Relaxed surfaces of Sc4NiIr2 (R-3m)

Miller indices refer to the conventional cell with roughly a = 4.5 Å, c = 22.1 Å. A slab's termination, or an adsorbate's site, needn't be the most stable one. Unless it was free, the lattice is the bulk crystal's, which may come from another functional.

A (0001) slab (2 Ir, 1 Ni and 4 Sc atoms), relaxed in RPBE:
7
Lattice="4.5599 0 0 -2.2799 3.949 0 0 0 20.5323" pbc="T T F"
Sc 0 0 7.52
Ir 2.28 1.316 8.488
Sc 0 2.633 9.32
Ni 0 0 10.266
Sc 2.28 1.316 11.212
Ir 0 2.633 12.044
Sc 0 0 13.012

A (0001) slab with H added as an adsorbate (1 H, 6 Ir, 3 Ni and 12 Sc atoms), relaxed in RPBE with the first 12 atoms held:
22
Lattice="0 7.8979 0 -6.8398 3.949 0 0 0 20.5323" pbc="T T F"
Sc 0 0 6.27
Sc -2.28 3.949 6.27
Sc -4.56 7.898 6.27
Ir -2.28 1.316 7.238
Ir -4.56 5.265 7.238
Ir 0 5.265 7.238
Sc -4.56 2.633 8.07
Sc 0 2.633 8.07
Sc -2.28 6.582 8.07
Ni 0 0 9.016
Ni -2.28 3.949 9.016
Ni -4.56 7.898 9.016
Sc -4.57 5.262 9.949
Sc -0.002 5.276 9.949
Sc -2.299 1.328 9.977
Ir -0.018 2.638 10.79
Ir -2.294 6.594 10.79
Ir -4.604 2.658 10.868
Sc -0.012 0.007 11.766
Sc -2.247 4.024 11.767
Sc -4.609 7.831 11.767
H -3.535 2.041 12.06

A (0001) slab with H added as an adsorbate (1 H, 6 Ir, 3 Ni and 12 Sc atoms), relaxed in RPBE with the first 12 atoms held:
22
Lattice="0 7.8979 0 -6.8398 3.949 0 0 0 20.5323" pbc="T T F"
Sc 0 0 6.27
Sc -2.28 3.949 6.27
Sc -4.56 7.898 6.27
Ir -2.28 1.316 7.238
Ir -4.56 5.265 7.238
Ir 0 5.265 7.238
Sc -4.56 2.633 8.07
Sc 0 2.633 8.07
Sc -2.28 6.582 8.07
Ni 0 0 9.016
Ni -2.28 3.949 9.016
Ni -4.56 7.898 9.016
Sc -2.261 1.324 9.967
Sc -4.579 5.273 9.967
Sc 0 5.254 9.953
Ir -4.558 2.631 10.8
Ir -2.282 6.58 10.8
Ir 0 2.632 10.926
Sc -2.297 3.982 11.776
Sc 0 7.843 11.794
Sc -4.543 7.931 11.776
H 0 2.17 12.555

A (0001) slab with H added as an adsorbate (1 H, 6 Ir, 3 Ni and 12 Sc atoms), relaxed in RPBE with the first 12 atoms held:
22
Lattice="0 7.8979 0 -6.8398 3.949 0 0 0 20.5323" pbc="T T F"
Sc 0 0 6.27
Sc -2.28 3.949 6.27
Sc -4.56 7.898 6.27
Ir -2.28 1.316 7.238
Ir -4.56 5.265 7.238
Ir 0 5.265 7.238
Sc -4.56 2.633 8.07
Sc 0 2.633 8.07
Sc -2.28 6.582 8.07
Ni 0 0 9.016
Ni -2.28 3.949 9.016
Ni -4.56 7.898 9.016
Sc -2.264 1.326 9.966
Sc 0 5.246 9.966
Sc -4.576 5.275 9.966
Ir -4.56 2.633 10.802
Ir -2.28 6.582 10.802
Ir 0 2.633 10.932
Sc -2.308 3.965 11.786
Sc -4.531 7.914 11.786
Sc 0 7.865 11.786
H 0 2.633 12.617
